Relaxed point defects in MgMoN2 (P63/mmc)

Each is one defect in a periodic cell, named by the atoms that it adds and removes. Nearby atoms may have rearranged, and its site needn't be the most stable one. Unless it was free, the lattice is the bulk crystal's, which may come from another functional.

One Mo vacancy (Mg24Mo23N48, charge -3, atomic moments summing to 0.9 μB), loosely relaxed in r2SCAN:
95
Lattice="8.687 5.0154 0 0 10.0309 0 0 0 10.833" pbc="T T T"
Mg 1.423 2.5 0.001
Mg 4.335 2.504 0.01
Mg 0.001 5.03 0.012
Mg 2.896 5.017 0.004
Mg 4.354 7.52 0.012
Mg 2.874 10.019 0.002
Mg 5.79 10.03 0.004
Mg 8.681 5.016 0.614
N 2.873 1.664 1.386
N 7.071 4.088 1.366
N 1.455 4.215 1.395
N 4.313 4.168 1.397
N 2.93 6.666 1.39
N 5.831 6.665 1.393
N 8.68 6.868 1.376
N 1.595 9.104 1.379
N 4.376 9.182 1.393
N 7.237 9.237 1.394
N 5.767 11.68 1.396
N 8.684 11.744 1.393
Mo 1.427 2.529 2.705
Mo 4.312 2.49 2.706
Mo 2.897 5.016 2.706
Mo 5.783 4.966 2.705
Mo 0.003 5.061 2.706
Mo 1.51 7.549 2.705
Mo 4.386 7.502 2.705
Mo 7.289 7.567 2.705
Mo 2.898 10.004 2.706
Mo 5.793 10.027 2.706
Mo 7.196 12.554 2.705
N 2.872 1.663 4.025
N 7.069 4.087 4.045
N 1.457 4.215 4.017
N 4.315 4.167 4.015
N 2.932 6.665 4.021
N 5.832 6.665 4.017
N 8.68 6.87 4.036
N 1.596 9.104 4.031
N 4.377 9.181 4.018
N 7.239 9.236 4.018
N 5.767 11.679 4.016
N 8.685 11.744 4.018
Mg 8.68 5.016 4.782
Mg 1.423 2.5 5.41
Mg 4.335 2.504 5.402
Mg 0.001 5.03 5.4
Mg 2.896 5.018 5.408
Mg 5.812 5.004 5.417
Mg 1.449 7.549 5.413
Mg 4.354 7.52 5.4
Mg 7.263 7.512 5.413
Mg 2.873 10.019 5.41
Mg 5.789 10.03 5.408
Mg 7.234 12.564 5.415
N 1.452 0.84 6.82
N 2.893 3.346 6.808
N 5.777 3.339 6.821
N 0 3.36 6.819
N 1.449 5.855 6.808
N 4.345 5.852 6.807
N 7.237 5.855 6.82
N 2.908 8.354 6.819
N 5.795 8.359 6.807
N 4.342 10.867 6.807
N 7.237 10.869 6.807
N 8.686 13.371 6.821
Mo 0.001 0.002 8.122
Mo 1.446 2.508 8.122
Mo 4.34 2.508 8.123
Mo -0.001 5.02 8.123
Mo 2.896 5.018 8.122
Mo 5.793 5.019 8.122
Mo 1.448 7.526 8.122
Mo 4.348 7.523 8.122
Mo 7.24 7.522 8.122
Mo 2.894 10.033 8.122
Mo 5.791 10.032 8.122
Mo 7.238 12.541 8.122
N 1.452 0.839 9.425
N 2.894 3.345 9.438
N 5.778 3.338 9.424
N 0.001 3.36 9.426
N 1.449 5.855 9.437
N 4.345 5.851 9.437
N 7.238 5.854 9.425
N 0 8.356 9.424
N 2.909 8.354 9.426
N 5.795 8.359 9.437
N 4.343 10.866 9.437
N 7.238 10.869 9.437
Mg 5.812 5.004 10.828
Mg 1.45 7.549 10.831
Mg 7.262 7.512 10.832
Mg 7.234 12.564 10.829

One Mo vacancy (Mg24Mo23N48, charge -5, atomic moments summing to 0.8 μB), loosely relaxed in r2SCAN:
95
Lattice="8.687 5.0154 0 0 10.0309 0 0 0 10.833" pbc="T T T"
Mg 1.419 2.488 0.007
Mg 4.339 2.506 0.019
Mg 0.001 5.023 0.019
Mg 2.896 5.018 0.012
Mg 5.824 5.002 0.007
Mg 4.348 7.523 0.02
Mg 7.269 7.504 0.007
Mg 1.445 7.562 0.008
Mg 2.862 10.018 0.008
Mg 5.791 10.033 0.012
Mg 7.244 12.576 0.007
Mg 0 0.002 0.878
N 2.877 1.664 1.382
N 7.059 4.078 1.36
N 1.456 4.217 1.383
N 4.307 4.169 1.382
N 0 6.71 1.383
N 2.921 6.665 1.385
N 5.81 6.678 1.384
N 8.686 6.896 1.36
N 1.626 9.094 1.359
N 4.378 9.187 1.385
N 7.232 9.235 1.383
N 5.764 11.68 1.383
Mo 1.434 2.542 2.705
Mo 4.314 2.491 2.706
Mo 2.898 5.017 2.705
Mo 5.764 4.988 2.705
Mo 0.001 5.052 2.706
Mo 1.483 7.519 2.706
Mo 4.375 7.507 2.705
Mo 7.252 7.563 2.705
Mo 2.918 10.006 2.706
Mo 5.793 10.032 2.706
Mo 7.204 12.535 2.706
N 2.877 1.662 4.029
N 1.458 4.216 4.028
N 4.309 4.167 4.029
N 0.001 6.711 4.029
N 2.923 6.662 4.026
N 5.81 6.679 4.027
N 4.38 9.187 4.026
N 7.234 9.234 4.028
N 5.766 11.679 4.029
N -0.001 1.883 4.052
N 7.057 4.077 4.051
N 1.632 9.09 4.054
Mg 0.001 0.001 4.504
Mg 1.419 2.486 5.405
Mg 4.34 2.506 5.393
Mg 0.002 5.022 5.393
Mg 2.897 5.017 5.399
Mg 5.826 5.002 5.405
Mg 4.349 7.522 5.391
Mg 7.27 7.503 5.405
Mg 1.445 7.562 5.405
Mg 2.862 10.017 5.405
Mg 5.792 10.032 5.399
Mg 7.245 12.578 5.405
N 1.462 0.845 6.832
N 2.895 3.346 6.806
N 5.779 3.338 6.821
N 0.001 3.36 6.821
N 1.45 5.853 6.807
N 4.344 5.852 6.805
N 7.224 5.862 6.831
N 0.001 8.345 6.832
N 2.909 8.354 6.821
N 5.793 8.361 6.806
N 4.345 10.867 6.807
N 7.239 10.869 6.806
Mo 1.451 2.507 8.123
Mo 4.34 2.507 8.123
Mo 0 5.021 8.123
Mo 2.897 5.017 8.122
Mo 5.792 5.019 8.123
Mo 8.685 5.018 8.122
Mo 1.445 7.523 8.123
Mo 4.348 7.522 8.122
Mo 7.238 7.523 8.123
Mo 2.896 10.037 8.123
Mo 5.792 10.032 8.122
Mo 7.243 12.539 8.123
N 1.462 0.844 9.415
N 2.897 3.345 9.439
N 5.78 3.336 9.424
N 0.002 3.359 9.424
N 1.451 5.853 9.439
N 4.345 5.851 9.439
N 7.227 5.861 9.415
N 0.002 8.345 9.415
N 2.911 8.353 9.424
N 5.794 8.361 9.439
N 4.345 10.866 9.439
N 7.24 10.868 9.44

One interstitial N atom (Mg24Mo24N49, charge +1), loosely relaxed in r2SCAN:
97
Lattice="8.687 5.0154 0 0 10.0309 0 0 0 10.833" pbc="T T T"
Mg 2.924 5.048 0.008
Mg 5.811 5.024 0.008
Mg 1.446 7.487 0.01
Mg 4.326 7.538 0.002
Mg 2.874 10.037 0.009
Mg 5.761 10.026 0.002
Mg 8.679 10.003 0.008
Mg 4.365 12.546 0.009
Mg 7.218 12.486 0.008
N 0.174 2.319 1.317
N 8.206 6.187 1.326
N 2.897 1.694 1.418
N 4.344 4.187 1.422
N 1.506 4.261 1.443
N 2.889 6.699 1.421
N 5.718 6.718 1.415
N 1.422 9.169 1.419
N 4.313 9.204 1.414
N 7.17 9.235 1.417
N 5.771 11.689 1.421
N 8.673 11.686 1.421
N 7.191 14.104 1.445
Mo 2.908 5.044 2.735
Mo 5.762 4.999 2.728
Mo 1.442 7.51 2.731
Mo 4.317 7.533 2.724
Mo 7.177 7.554 2.701
Mo 2.872 10.036 2.72
Mo 5.761 10.036 2.725
Mo 8.678 10.05 2.729
Mo 4.345 12.536 2.731
Mo 7.213 12.502 2.736
Mo 1.525 2.573 2.751
Mo 8.666 14.93 2.758
N 1.449 4.207 4.047
N 4.339 4.182 4.036
N 2.893 6.696 4.042
N 5.776 6.681 4.024
N 8.683 6.683 3.98
N 1.447 9.175 4.048
N 4.322 9.198 4.03
N 7.227 9.199 4.025
N 2.904 11.702 4.045
N 5.775 11.688 4.043
N 8.675 11.691 4.037
N 7.206 14.183 4.05
Mg 1.436 2.503 5.438
Mg 4.336 2.503 5.44
Mg 2.888 5.019 5.444
Mg 5.777 5.01 5.441
Mg 8.678 5.016 5.44
Mg 1.441 7.519 5.441
Mg 4.331 7.527 5.437
Mg 7.233 7.518 5.411
Mg 2.891 10.026 5.437
Mg 5.775 10.027 5.439
Mg 8.678 10.033 5.438
Mg 7.226 12.531 5.444
N 1.44 0.833 6.819
N 2.892 3.343 6.82
N 7.229 5.847 6.804
N 1.442 5.852 6.825
N 4.333 5.852 6.823
N 2.886 8.358 6.831
N 5.778 8.358 6.814
N 8.679 8.358 6.803
N 4.333 10.862 6.831
N 7.227 10.862 6.822
N 5.781 13.367 6.826
N 8.678 13.367 6.821
Mo 1.438 2.508 8.118
Mo 4.338 2.504 8.134
Mo 2.89 5.016 8.132
Mo 5.782 5.012 8.126
Mo 8.675 5.012 8.118
Mo 1.44 7.517 8.134
Mo 4.333 7.523 8.133
Mo 7.231 7.521 8.106
Mo 2.883 10.03 8.139
Mo 5.781 10.026 8.133
Mo 8.679 10.028 8.126
Mo 7.229 12.53 8.132
N 2.912 3.358 9.431
N 1.443 5.842 9.446
N 7.222 5.842 9.406
N 4.342 5.854 9.443
N 2.882 8.357 9.45
N 5.782 8.356 9.435
N 8.68 8.368 9.405
N 4.332 10.866 9.45
N 7.23 10.854 9.444
N 8.676 13.341 9.431
N 5.79 13.371 9.446
N 1.427 0.84 9.453
Mg 1.557 2.593 10.758
Mg 7.215 7.53 10.77
Mg 8.668 14.894 10.758

One interstitial N atom (Mg24Mo24N49, charge +3), loosely relaxed in r2SCAN:
97
Lattice="8.687 5.0154 0 0 10.0309 0 0 0 10.833" pbc="T T T"
N 4.351 4.159 1.401
N 1.4 4.294 1.369
N 2.915 6.662 1.4
N 5.816 6.652 1.4
N 8.645 6.749 1.384
N 1.483 9.13 1.387
N 4.415 9.099 1.362
N 7.225 9.224 1.401
N 5.776 11.72 1.403
N 8.669 11.742 1.401
N 7.275 14.229 1.41
N 2.807 1.628 1.505
Mo 4.373 2.525 2.706
Mo 1.306 2.848 2.704
Mo 2.902 5.037 2.706
Mo 5.821 5 2.706
Mo 4.398 7.431 2.705
Mo 1.46 7.493 2.706
Mo 7.22 7.544 2.706
Mo 3.125 9.735 2.706
Mo 0.023 10.038 2.707
Mo 5.813 10.023 2.706
Mo 8.634 10.125 2.706
N 1.994 11.181 2.709
Mo 7.24 12.568 2.707
N 2.81 1.624 3.91
N 4.351 4.158 4.011
N 1.401 4.292 4.042
N 2.916 6.661 4.013
N 5.817 6.652 4.011
N 8.645 6.749 4.029
N 1.484 9.129 4.028
N 4.416 9.098 4.049
N 7.225 9.224 4.011
N 5.777 11.72 4.01
N 8.669 11.741 4.012
N 7.275 14.229 4.003
Mg 0.005 0.003 5.436
Mg 2.902 5.02 5.442
Mg 5.811 5.023 5.434
Mg 1.453 7.507 5.439
Mg 4.354 7.488 5.447
Mg 7.227 7.533 5.439
Mg 5.799 10.033 5.444
Mg 8.664 10.058 5.446
Mg 7.257 12.551 5.435
Mg 1.399 2.514 5.463
Mg 4.407 2.545 5.468
Mg 2.877 9.987 5.465
N 1.448 0.835 6.81
N 2.895 3.33 6.797
N 5.807 3.352 6.816
N 4.349 5.843 6.814
N 1.449 5.851 6.816
N 7.244 5.855 6.816
N 2.902 8.35 6.819
N 0.006 8.361 6.817
N 5.792 8.359 6.818
N 8.682 8.368 6.817
N 4.333 10.872 6.798
N 7.236 10.875 6.816
Mo 0.001 0 8.123
Mo 1.448 2.507 8.122
Mo 4.345 2.508 8.123
Mo 0.001 5.018 8.123
Mo 2.897 5.009 8.122
Mo 5.798 5.017 8.122
Mo 1.452 7.522 8.123
Mo 4.348 7.518 8.122
Mo 7.241 7.525 8.122
Mo 2.896 10.031 8.123
Mo 5.788 10.034 8.123
Mo 7.246 12.542 8.123
N 2.895 3.33 9.447
N 1.45 5.85 9.428
N 4.349 5.843 9.429
N 7.244 5.854 9.43
N 2.902 8.35 9.427
N 0.007 8.361 9.43
N 5.793 8.359 9.428
N 8.683 8.368 9.428
N 1.449 10.866 9.436
N 4.334 10.872 9.448
N 7.237 10.874 9.43
N 5.808 13.382 9.429
Mg 0.006 0.004 10.81
Mg 1.4 2.513 10.782
Mg 4.408 2.545 10.778
Mg 2.902 5.02 10.803
Mg 5.812 5.022 10.811
Mg 1.453 7.507 10.807
Mg 4.356 7.488 10.798
Mg 7.228 7.533 10.807
Mg 2.879 9.985 10.781
Mg 5.8 10.033 10.802
Mg 8.663 10.058 10.799
Mg 7.257 12.551 10.811

One interstitial Mg atom (Mg25Mo24N48, charge +1, atomic moments summing to 0.8 μB), loosely relaxed in r2SCAN:
97
Lattice="8.687 5.0154 0 0 10.0309 0 0 0 10.833" pbc="T T T"
Mg 4.333 2.506 0.007
Mg 5.694 4.995 0.023
Mg 2.926 5.108 0.023
Mg 4.407 7.445 0.025
Mg 1.444 7.532 0.007
Mg 7.251 7.515 0.006
Mg 5.888 10.014 0.024
Mg 8.653 10.127 0.023
Mg 7.173 12.467 0.023
Mg 1.449 0.838 0.639
N 2.951 1.705 1.412
N 7.181 4.148 1.432
N 1.446 4.246 1.433
N 4.331 4.183 1.424
N 2.905 6.696 1.425
N 5.796 6.676 1.426
N 8.635 6.718 1.403
N 1.448 9.132 1.408
N 4.396 9.165 1.442
N 7.25 9.198 1.424
N 5.788 11.691 1.425
N 8.677 11.712 1.424
Mo 4.353 2.513 2.735
Mo -0.001 5.027 2.74
Mo 2.893 5.025 2.74
Mo 5.781 5.009 2.74
Mo 1.446 7.514 2.734
Mo 4.353 7.514 2.741
Mo 7.237 7.526 2.732
Mo 5.804 10.028 2.741
Mo 7.23 12.537 2.74
Mo 1.46 2.561 2.753
Mo 2.918 10.02 2.756
Mo 8.646 15.008 2.752
N 0.004 1.669 4.038
N 4.339 4.179 4.048
N 2.897 6.69 4.047
N 5.795 6.686 4.044
N 1.453 9.192 4.043
N 4.354 9.189 4.048
N 7.241 9.193 4.044
N 2.902 11.701 4.044
N 5.79 11.7 4.048
N 8.686 11.706 4.047
N 1.446 4.197 4.058
N 7.223 4.172 4.058
Mg 1.447 2.51 5.441
Mg 4.342 2.509 5.438
Mg 2.895 5.017 5.441
Mg 5.787 5.015 5.44
Mg 8.684 5.014 5.44
Mg 1.446 7.523 5.437
Mg 4.343 7.521 5.439
Mg 7.242 7.52 5.435
Mg 2.895 10.031 5.445
Mg 5.793 10.032 5.441
Mg 8.685 10.034 5.44
Mg 7.237 12.538 5.441
N 1.445 0.836 6.839
N 2.894 3.342 6.826
N 5.789 3.343 6.825
N 1.446 5.852 6.825
N 4.341 5.853 6.826
N 7.234 5.852 6.825
N 0 8.359 6.826
N 2.895 8.36 6.829
N 5.791 8.358 6.829
N 8.682 8.361 6.825
N 4.341 10.866 6.831
N 7.236 10.867 6.827
Mo 1.443 2.513 8.132
Mo 4.35 2.515 8.135
Mo 2.893 5.018 8.133
Mo 5.782 5.01 8.133
Mo 8.68 5.013 8.132
Mo 1.445 7.513 8.134
Mo 4.343 7.518 8.134
Mo 7.236 7.523 8.132
Mo 2.89 10.031 8.135
Mo 5.794 10.03 8.134
Mo 8.685 10.038 8.133
Mo 7.234 12.538 8.132
N 2.918 3.373 9.437
N 4.341 5.852 9.445
N 7.196 5.857 9.436
N 2.907 8.322 9.438
N 8.657 8.392 9.436
N 4.379 10.874 9.438
N 7.236 10.867 9.445
N 8.672 13.337 9.436
N 1.444 0.836 9.489
N 5.792 3.346 9.457
N 1.444 5.847 9.457
N 5.787 8.359 9.455
Mg 1.444 2.973 10.738
Mg 8.288 4.784 10.738
Mg 3.294 9.798 10.74

One interstitial Mo atom (Mg24Mo25N48, charge +2), loosely relaxed in r2SCAN:
97
Lattice="8.687 5.0154 0 0 10.0309 0 0 0 10.833" pbc="T T T"
Mg 2.938 5.124 -0.001
Mo 1.424 0.852 0.742
N 1.449 4.236 1.434
N 4.33 4.186 1.404
N 7.191 4.151 1.433
N 2.904 6.696 1.404
N 5.79 6.678 1.406
N 4.383 9.172 1.429
N 7.246 9.201 1.406
N 5.788 11.692 1.404
N 8.674 11.711 1.404
N 2.981 1.723 1.468
N 8.587 6.746 1.465
N 1.448 9.095 1.464
Mo 4.373 2.524 2.719
Mo 2.898 5.031 2.721
Mo 5.776 5.011 2.722
Mo 1.448 7.49 2.718
Mo 4.354 7.514 2.721
Mo 7.208 7.542 2.721
Mo 5.804 10.027 2.721
Mo 8.683 10.047 2.722
Mo 7.228 12.53 2.721
Mo 1.455 2.562 2.786
Mo 2.938 10.007 2.782
Mo 8.647 15.012 2.785
N 1.446 4.227 4.036
N 4.34 4.188 4.022
N 7.197 4.158 4.036
N 2.905 6.687 4.02
N 5.784 6.681 4.021
N 4.377 9.175 4.039
N 7.241 9.205 4.021
N 5.797 11.696 4.02
N 8.679 11.702 4.022
N 2.908 1.681 4.058
N 8.676 6.692 4.056
N 1.447 9.179 4.057
Mg 1.446 2.513 5.444
Mg 4.346 2.51 5.42
Mg 2.901 5.019 5.421
Mg 5.784 5.017 5.421
Mg 8.681 5.012 5.442
Mg 1.447 7.519 5.42
Mg 4.344 7.518 5.421
Mg 7.236 7.524 5.419
Mg 2.901 10.028 5.441
Mg 5.796 10.033 5.422
Mg 8.682 10.035 5.422
Mg 7.238 12.532 5.421
N 5.795 3.345 6.803
N 2.906 3.35 6.795
N 1.448 5.845 6.803
N 4.343 5.851 6.802
N 7.226 5.856 6.794
N 2.896 8.343 6.797
N 5.787 8.36 6.801
N 8.674 8.366 6.795
N 1.447 10.865 6.805
N 4.356 10.873 6.797
N 7.238 10.866 6.802
N 8.686 13.36 6.795
Mo 1.448 2.509 8.086
Mo 4.356 2.515 8.101
Mo 2.901 5.017 8.104
Mo 5.785 5.017 8.104
Mo 1.447 7.506 8.1
Mo 4.344 7.517 8.104
Mo 7.225 7.529 8.099
Mo 2.898 10.028 8.086
Mo 5.796 10.032 8.104
Mo 8.682 10.033 8.104
Mo 7.239 12.532 8.104
Mo 8.684 15.043 8.086
N 2.939 3.373 9.389
N 1.448 5.834 9.434
N 4.344 5.851 9.417
N 7.191 5.87 9.388
N 2.902 8.308 9.39
N 5.779 8.365 9.43
N 8.644 8.389 9.388
N 1.449 10.864 9.412
N 4.389 10.884 9.39
N 7.239 10.865 9.417
N 8.682 13.319 9.388
N 5.804 13.381 9.434
Mg 1.449 3.055 10.632
Mg 3.338 9.772 10.64
Mg 8.219 14.77 10.633
Mg 4.325 2.498 10.803
Mg 5.679 4.997 10.831
Mg 4.412 7.442 10.83
Mg 1.445 7.539 10.802
Mg 7.253 7.514 10.8
Mg 5.892 10.012 10.83
Mg 8.642 10.137 10.831
Mg 7.164 12.449 10.831

One interstitial Mo atom (Mg24Mo25N48, charge +3, atomic moments summing to 0.9 μB), loosely relaxed in r2SCAN:
97
Lattice="8.687 5.0154 0 0 10.0309 0 0 0 10.833" pbc="T T T"
Mo 1.396 0.878 0.733
N 1.451 4.242 1.431
N 4.333 4.186 1.406
N 2.907 6.693 1.409
N 5.788 6.678 1.411
N 8.576 6.758 1.438
N 4.382 9.172 1.429
N 7.243 9.202 1.411
N 5.791 11.69 1.409
N 8.675 11.708 1.407
N 7.192 14.179 1.431
N 1.45 9.098 1.46
N 2.98 11.75 1.459
Mo 0 5.03 2.72
Mo 2.898 5.029 2.719
Mo 5.78 5.008 2.72
Mo 1.452 7.484 2.716
Mo 4.353 7.515 2.722
Mo 7.205 7.542 2.721
Mo 5.802 10.027 2.722
Mo 7.229 12.531 2.72
Mo 4.378 12.554 2.717
Mo 1.469 2.565 2.771
Mo 2.938 10.001 2.774
Mo 8.658 14.995 2.771
N 2.907 1.681 4.047
N 1.445 4.216 4.03
N 4.344 4.184 4.019
N 7.205 4.164 4.03
N 2.905 6.684 4.019
N 5.789 6.683 4.019
N 8.686 6.687 4.035
N 4.371 9.179 4.038
N 7.24 9.199 4.018
N 5.797 11.696 4.019
N 8.682 11.7 4.019
N 1.446 9.176 4.05
Mg 1.447 2.51 5.443
Mg 4.347 2.509 5.424
Mg 2.902 5.018 5.425
Mg 5.785 5.017 5.426
Mg 8.684 5.013 5.442
Mg 1.448 7.516 5.424
Mg 4.343 7.519 5.427
Mg 7.239 7.522 5.422
Mg 2.899 10.028 5.446
Mg 5.794 10.032 5.428
Mg 8.681 10.035 5.425
Mg 7.239 12.532 5.424
N 2.905 3.348 6.797
N 1.448 5.845 6.804
N 4.343 5.853 6.805
N 7.23 5.856 6.799
N -0.001 8.348 6.798
N 2.895 8.351 6.805
N 5.787 8.36 6.804
N 8.676 8.364 6.797
N 1.449 10.864 6.815
N 4.348 10.87 6.806
N 7.236 10.865 6.805
N 5.796 13.376 6.804
Mo 1.449 2.511 8.089
Mo 4.358 2.517 8.103
Mo 2.901 5.017 8.104
Mo 5.786 5.017 8.106
Mo 1.446 7.504 8.104
Mo 4.343 7.52 8.107
Mo 7.226 7.53 8.099
Mo 2.896 10.028 8.102
Mo 5.792 10.031 8.108
Mo 8.681 10.033 8.105
Mo 7.239 12.532 8.104
Mo 8.685 15.04 8.091
N 1.435 0.843 9.434
N 2.947 3.375 9.386
N 1.448 5.83 9.435
N 4.345 5.853 9.415
N 7.191 5.872 9.393
N 2.898 8.307 9.401
N 5.777 8.366 9.431
N 8.642 8.39 9.39
N 4.386 10.888 9.402
N 7.237 10.864 9.415
N 8.684 13.312 9.388
N 5.808 13.383 9.434
Mg 1.46 3.082 10.624
Mg 8.205 14.749 10.628
Mg 3.343 9.766 10.654
Mg 4.338 2.51 10.798
Mg 5.676 5 10.829
Mg 2.944 5.131 10.828
Mg 4.411 7.44 10.829
Mg 1.443 7.525 10.8
Mg 7.232 7.528 10.788
Mg 5.893 10.014 10.829
Mg 8.639 10.139 10.828
Mg 7.161 12.439 10.828

One interstitial Mo atom (Mg24Mo25N48, charge +1, atomic moments summing to 0.9 μB), loosely relaxed in r2SCAN:
97
Lattice="8.687 5.0154 0 0 10.0309 0 0 0 10.833" pbc="T T T"
Mg 5.743 4.992 0.003
Mg 2.95 5.109 0.01
Mg 4.42 7.405 0.018
Mg 5.915 10.039 0.011
Mg 8.633 10.164 0.016
Mg 7.202 12.515 0.004
Mo 1.717 0.99 0.752
N 3.187 11.831 1.336
N 1.408 4.243 1.434
N 4.349 4.198 1.404
N 2.894 6.686 1.408
N 5.782 6.667 1.414
N 8.58 6.698 1.429
N 1.399 9.104 1.443
N 4.38 9.129 1.437
N 7.239 9.193 1.408
N 5.818 11.695 1.406
N 8.667 11.709 1.416
N 7.213 14.194 1.408
Mo 2.892 5.017 2.722
Mo 5.78 5.009 2.726
Mo 1.424 7.486 2.726
Mo 4.343 7.503 2.734
Mo 7.185 7.516 2.724
Mo 5.798 10.021 2.725
Mo 8.667 10.044 2.732
Mo 7.231 12.528 2.727
Mo 4.384 12.557 2.733
Mo 8.647 15.022 2.745
Mo 1.336 2.547 2.757
Mo 2.882 9.902 2.765
N 1.453 4.215 4.048
N 4.338 4.186 4.033
N 2.889 6.673 4.029
N 5.772 6.675 4.038
N 8.642 6.694 4.047
N 7.228 9.192 4.029
N 2.865 11.68 3.997
N 5.797 11.689 4.036
N 8.674 11.694 4.037
N 7.215 14.195 4.046
N 1.432 9.153 4.054
N 4.382 9.179 4.057
Mg 1.444 2.506 5.414
Mg 4.326 2.499 5.4
Mg 2.892 5.015 5.414
Mg 5.778 5.009 5.419
Mg 8.665 5.006 5.423
Mg 1.437 7.51 5.424
Mg 4.333 7.52 5.423
Mg 7.219 7.521 5.421
Mg 2.892 10.028 5.42
Mg 5.791 10.029 5.418
Mg 8.682 10.027 5.419
Mg 7.227 12.532 5.419
N 1.429 0.831 6.802
N 2.891 3.344 6.787
N 5.788 3.345 6.801
N 1.438 5.848 6.81
N 4.335 5.852 6.806
N 7.217 5.856 6.805
N 2.882 8.344 6.8
N 5.779 8.357 6.81
N 8.664 8.361 6.796
N 4.341 10.87 6.789
N 7.235 10.867 6.805
N 8.676 13.364 6.804
Mo 1.43 2.505 8.085
Mo 4.344 2.515 8.088
Mo 2.891 5.014 8.103
Mo 5.779 5.015 8.109
Mo 8.67 5.012 8.098
Mo 1.432 7.508 8.111
Mo 4.334 7.515 8.108
Mo 7.215 7.528 8.109
Mo 2.88 10.028 8.086
Mo 5.79 10.034 8.101
Mo 8.674 10.034 8.108
Mo 7.233 12.536 8.11
N 1.419 0.824 9.428
N 2.923 3.377 9.375
N 5.799 3.351 9.417
N 1.441 5.832 9.444
N 4.342 5.845 9.421
N 7.2 5.858 9.414
N 2.887 8.294 9.386
N 5.764 8.369 9.443
N 8.623 8.392 9.387
N 4.388 10.884 9.369
N 7.235 10.875 9.421
N 8.671 13.349 9.417
Mg 1.409 3.096 10.63
Mg 3.413 9.708 10.623
Mg 8.392 4.86 10.722
Mg 4.386 2.533 10.76
Mg 1.454 7.546 10.823
Mg 7.245 7.525 10.821

N in place of one Mg atom (Mg23Mo24N49, charge -1), loosely relaxed in r2SCAN:
96
Lattice="8.687 5.0154 0 0 10.0309 0 0 0 10.833" pbc="T T T"
N 8.684 5.962 0.591
N 1.453 4.16 1.407
N 4.342 4.167 1.4
N 2.9 6.672 1.396
N 5.813 6.67 1.403
N 4.34 9.183 1.397
N 7.23 9.176 1.406
N 2.871 11.685 1.404
N 5.784 11.685 1.4
N 8.686 11.688 1.402
N 1.529 9.106 1.469
N 7.157 14.122 1.468
N 8.681 6.812 1.597
Mo 0.001 10.001 2.628
Mo 0 5.005 2.716
Mo 2.897 5.009 2.708
Mo 5.778 4.988 2.711
Mo 1.469 7.496 2.716
Mo 4.347 7.508 2.704
Mo 2.905 10.005 2.713
Mo 5.786 10.022 2.708
Mo 4.339 12.522 2.706
Mo 7.216 12.512 2.717
Mo 1.483 2.533 2.767
Mo 7.197 7.553 2.768
N 1.454 4.195 4.04
N 4.339 4.167 4.018
N 0 6.681 4.022
N 2.9 6.674 4.016
N 5.779 6.671 4.032
N 8.685 6.679 4.049
N 1.437 9.178 3.992
N 4.343 9.181 4.019
N 7.231 9.213 4.041
N 2.907 11.688 4.033
N 5.787 11.689 4.017
N 7.248 14.194 3.992
Mg 1.446 2.496 5.436
Mg -0.001 5.012 5.428
Mg 2.896 5.009 5.424
Mg 5.789 5.008 5.411
Mg 1.441 7.509 5.423
Mg 4.34 7.516 5.417
Mg 7.24 7.512 5.437
Mg 2.896 10.025 5.412
Mg 5.79 10.025 5.424
Mg 4.345 12.532 5.417
Mg 7.245 12.526 5.423
Mg 8.685 15.043 5.412
N 0 3.342 6.799
N 2.902 3.341 6.797
N 1.445 5.84 6.807
N 4.332 5.847 6.791
N 7.234 5.839 6.781
N 2.893 8.347 6.786
N 0 8.352 6.799
N 5.784 8.356 6.797
N 1.45 10.853 6.781
N 4.355 10.862 6.792
N 7.242 10.856 6.806
N 5.792 13.361 6.785
Mo 1.459 2.496 8.094
Mo 0 5.004 8.125
Mo 2.896 5.01 8.118
Mo 5.779 5.009 8.086
Mo 1.442 7.513 8.11
Mo 4.336 7.515 8.11
Mo 7.228 7.513 8.093
Mo 2.907 10.027 8.086
Mo 5.793 10.026 8.118
Mo 4.349 12.531 8.111
Mo 7.244 12.528 8.11
Mo 8.686 15.039 8.143
N 7.173 5.862 9.31
N 1.513 10.876 9.312
N 0.001 3.313 9.437
N 2.905 3.333 9.425
N 1.449 5.843 9.437
N 4.351 5.845 9.426
N 0.001 8.324 9.386
N 5.784 8.348 9.425
N 2.885 8.355 9.422
N 4.339 10.861 9.426
N 7.242 10.858 9.438
N 5.803 13.37 9.423
Mg 1.472 2.419 10.772
Mg 0.002 4.993 10.826
Mg 2.921 5.009 10.819
Mg 5.976 5.011 10.804
Mg 7.214 7.44 10.772
Mg 4.326 7.517 10.817
Mg 1.39 7.586 10.812
Mg 2.725 10.026 10.805
Mg 5.767 10.024 10.82
Mg 4.362 12.535 10.818
Mg 7.301 12.599 10.814
